Relaxed crystal structures

Mg2(BO3)F (Pnma), relaxed in PBE0:
{"group": "Pnma", "cell": {"a": 9.332, "b": 3.102, "c": 9.408}, "sites": [["Mg", "4c", 0.1011, 0.25, 0.181], ["Mg", "4c", 0.1351, 0.25, 0.5696], ["B", "4c", 0.1732, 0.25, 0.8694], ["O", "4c", 0.0291, 0.25, 0.8563], ["O", "4c", 0.2383, 0.25, 0.0019], ["O", "4c", 0.257, 0.25, 0.7481], ["F", "4c", 0.0072, 0.25, 0.3904]]}

Mg2B2O5 (P-1), relaxed in PBE0:
{"group": "P-1", "cell": {"a": 3.123, "b": 6.158, "c": 9.213, "alpha": 104.59, "beta": 90.59, "gamma": 91.89}, "sites": [["Mg", "2i", 0.7328, 0.2111, 0.3552], ["Mg", "2i", 0.2346, 0.3724, 0.1025], ["B", "2i", 0.6993, 0.6819, 0.3565], ["B", "2i", 0.3377, 0.8797, 0.1694], ["O", "2i", 0.265, 0.6963, 0.0536], ["O", "2i", 0.226, 0.0933, 0.1809], ["O", "2i", 0.7421, 0.4776, 0.2583], ["O", "2i", 0.5665, 0.8618, 0.2996], ["O", "2i", 0.7674, 0.7247, 0.5047]]}

Mg2B2O5 (P-1), relaxed in PBEsol:
{"group": "P-1", "cell": {"a": 3.114, "b": 6.17, "c": 9.233, "alpha": 104.53, "beta": 90.14, "gamma": 92.15}, "sites": [["Mg", "2i", 0.732, 0.211, 0.3551], ["Mg", "2i", 0.234, 0.3723, 0.1022], ["B", "2i", 0.6992, 0.6813, 0.3563], ["B", "2i", 0.3344, 0.8796, 0.1699], ["O", "2i", 0.2634, 0.6955, 0.0537], ["O", "2i", 0.2219, 0.0939, 0.1814], ["O", "2i", 0.7407, 0.4767, 0.2573], ["O", "2i", 0.5624, 0.8622, 0.3005], ["O", "2i", 0.7707, 0.7237, 0.5046]]}

MgSn(BO3)2 (R-3), relaxed in PBE0:
{"group": "R-3", "cell": {"a": 4.708, "c": 14.979}, "sites": [["Mg", "3a", 0, 0, 0], ["Sn", "3b", 0, 0, 0.5], ["B", "6c", 0, 0, 0.2476], ["O", "18f", 0.2898, -0.0038, 0.2481]]}

MgB2O4 (Pbcn), relaxed in PBE0:
{"group": "Pbcn", "cell": {"a": 11.233, "b": 4.313, "c": 5.706}, "sites": [["Mg", "4c", 0, 0.1126, 0.25], ["B", "8d", 0.1921, 0.6809, 0.0835], ["O", "8d", 0.084, 0.7955, 0.0488], ["O", "8d", 0.2057, 0.3605, 0.1056]]}

MgB2O4 (P21/c), relaxed in PBE0:
{"group": "P2_1/c", "cell": {"a": 5.557, "b": 4.302, "c": 5.823, "beta": 113.19}, "sites": [["Mg", "2a", 0, 0, 0], ["B", "4e", 0.3785, 0.5306, 0.2435], ["O", "4e", 0.1613, 0.6488, 0.2473], ["O", "4e", 0.3972, 0.2076, 0.2192]]}

Mg3B4O9 (C2/c), relaxed in PBE0:
{"group": "C2/c", "cell": {"a": 3.149, "b": 9.742, "c": 20.499, "beta": 92.21}, "sites": [["Mg", "4a", 0, 0, 0], ["Mg", "8f", 0.5499, 0.9186, 0.1264], ["B", "8f", 0.9324, 0.7069, 0.0845], ["B", "8f", 0.5981, 0.6222, 0.1919], ["O", "8f", 0.0264, 0.8336, 0.0625], ["O", "8f", 0.5071, 0.0811, 0.0588], ["O", "8f", 0.068, 0.9908, 0.1762], ["O", "8f", 0.7239, 0.7188, 0.1453], ["O", "4e", 0, 0.1818, 0.25]]}

Mg5B6O14 (P-1), relaxed in PBE0:
{"group": "P-1", "cell": {"a": 3.132, "b": 8.236, "c": 9.906, "alpha": 78.37, "beta": 91.69, "gamma": 76.65}, "sites": [["Mg", "1a", 0, 0, 0], ["Mg", "2i", 0.6357, 0.6799, 0.1427], ["Mg", "2i", 0.3232, 0.3894, 0.3463], ["B", "2i", 0.9878, 0.2862, 0.1387], ["B", "2i", 0.5295, 1.001, 0.249], ["B", "2i", 0.0319, 0.7401, 0.395], ["O", "2i", 0.9081, 0.2544, 0.0121], ["O", "2i", 0.5176, 0.9356, 0.1347], ["O", "2i", 0.1547, 0.6573, 0.2892], ["O", "2i", 0.7988, 0.4275, 0.1842], ["O", "2i", 0.3056, 0.1702, 0.2421], ["O", "2i", 0.7711, 0.9095, 0.3669], ["O", "2i", 0.1385, 0.664, 0.5287]]}

MgB2O4 (C2), relaxed in PBE0:
{"group": "C2", "cell": {"a": 5.496, "b": 4.303, "c": 5.823, "beta": 96.33}, "sites": [["Mg", "2a", 0, 0, 0], ["B", "4c", 0.2426, 0.603, 0.3846], ["O", "4c", 0.2419, 0.7073, 0.1687], ["O", "4c", 0.2484, 0.2825, 0.4176]]}

Mg2B2O5 (P21/c), relaxed in PBE0:
{"group": "P2_1/c", "cell": {"a": 9.193, "b": 3.124, "c": 12.317, "beta": 104.5}, "sites": [["Mg", "4e", 0.3555, 0.7095, 0.1053], ["Mg", "4e", 0.1024, 0.2142, 0.186], ["B", "4e", 0.3564, 0.7236, 0.8407], ["B", "4e", 0.1696, 0.3492, 0.9396], ["O", "4e", 0.054, 0.2876, 0.848], ["O", "4e", 0.1808, 0.2264, 0.0465], ["O", "4e", 0.2585, 0.7727, 0.7383], ["O", "4e", 0.2999, 0.5762, 0.9305], ["O", "4e", 0.5042, 0.7989, 0.8627]]}

MgB2O4 (P21/c), relaxed in PBE0:
{"group": "P2_1/n", "cell": {"a": 3.157, "b": 10.611, "c": 7.907, "beta": 92.21}, "sites": [["Mg", "4e", 0.8019, 0.0546, 0.1623], ["B", "4e", 0.6019, 0.1372, 0.6527], ["B", "4e", 0.2898, 0.2201, 0.9163], ["O", "4e", 0.6837, 0.025, 0.7182], ["O", "4e", 0.2643, 0.1096, 0.9963], ["O", "4e", 0.4049, 0.2342, 0.747], ["O", "4e", 0.208, 0.3331, -0.01]]}

MgB2O4 (P21/c), relaxed in PBE0:
{"group": "P2_1/c", "cell": {"a": 3.139, "b": 10.294, "c": 4.338, "beta": 110.8}, "sites": [["Mg", "2a", 0, 0, 0], ["B", "4e", 0.2356, 0.1897, 0.5952], ["O", "4e", 0.3697, 0.0784, 0.7469], ["O", "4e", 0.1546, 0.2, 0.2553]]}

LiMgBO3 (C2/c), relaxed in PBE0:
{"group": "C2/c", "cell": {"a": 5.118, "b": 8.933, "c": 9.959, "beta": 91.32}, "sites": [["Li", "8f", 0.666, 0.5087, 0.1523], ["Mg", "8f", 0.1591, 0.3339, 0.1221], ["B", "8f", 0.6622, 0.169, 0.1291], ["O", "8f", 0.4034, 0.1662, 0.085], ["O", "8f", 0.7802, 0.3038, 0.163], ["O", "8f", 0.2978, 0.538, 0.1427]]}

LiMgBO3 (C2/c), relaxed in PBE0:
{"group": "C2/c", "cell": {"a": 5.184, "b": 8.789, "c": 9.937, "beta": 91.47}, "sites": [["Li", "8f", 0.6718, 0.4962, 0.0988], ["Mg", "8f", 0.1668, 0.3317, 0.1282], ["B", "8f", 0.6721, 0.169, 0.1215], ["O", "8f", 0.4128, 0.1679, 0.085], ["O", "8f", 0.788, 0.3038, 0.1639], ["O", "8f", 0.3146, 0.5388, 0.1119]]}

Mg3(BO3)2 (Pnnm), relaxed in PBE0:
{"group": "Pnnm", "cell": {"a": 5.395, "b": 4.495, "c": 8.415}, "sites": [["Mg", "2a", 0, 0, 0], ["Mg", "4f", 0, 0.5, 0.3131], ["B", "4g", 0.2558, 0.5464, 0], ["O", "4g", 0.3209, 0.2514, 0], ["O", "8h", 0.2044, 0.7017, 0.1386]]}

Mg5B6O14 (C2/c), relaxed in PBE0:
{"group": "C2/c", "cell": {"a": 15.883, "b": 3.135, "c": 19.922, "beta": 102.88}, "sites": [["Mg", "4a", 0, 0, 0], ["Mg", "8f", 0.161, 0.4484, 0.0713], ["Mg", "8f", 0.3076, 0.9342, 0.1746], ["B", "8f", 0.8577, 0.1087, 0.0694], ["B", "8f", 1.0005, 0.4923, 0.1243], ["B", "8f", 0.1301, 0.8565, 0.1969], ["O", "8f", 0.872, 0.0424, 0.0055], ["O", "8f", 0.0317, 0.4731, 0.0667], ["O", "8f", 0.1718, 0.9388, 0.1446], ["O", "8f", 0.7883, 0.9809, 0.0925], ["O", "8f", 0.9171, 0.3405, 0.1218], ["O", "8f", 0.047, 0.6682, 0.1832], ["O", "8f", 0.1667, 0.9306, 0.2634]]}

Mg5B6O14 (P-1), relaxed in PBE0:
{"group": "P-1", "cell": {"a": 3.108, "b": 4.926, "c": 16.409, "alpha": 88.65, "beta": 92.69, "gamma": 78.76}, "sites": [["Mg", "1a", 0, 0, 0], ["Mg", "2i", 0.5748, 0.8393, 0.1601], ["Mg", "2i", 0.7087, 0.6707, 0.4301], ["B", "2i", 0.3924, 0.4085, 0.1081], ["B", "2i", 0.8568, 0.2398, 0.2442], ["B", "2i", 0.1187, 0.1861, 0.3911], ["O", "2i", 0.1563, 0.6577, 0.0816], ["O", "2i", 0.4575, 0.1599, 0.072], ["O", "2i", 0.5906, 0.431, 0.1882], ["O", "2i", 0.0374, 0.9896, 0.2198], ["O", "2i", 0.9021, 0.3375, 0.3206], ["O", "2i", 0.265, 0.3564, 0.4457], ["O", "2i", 0.1397, 0.914, 0.4014]]}
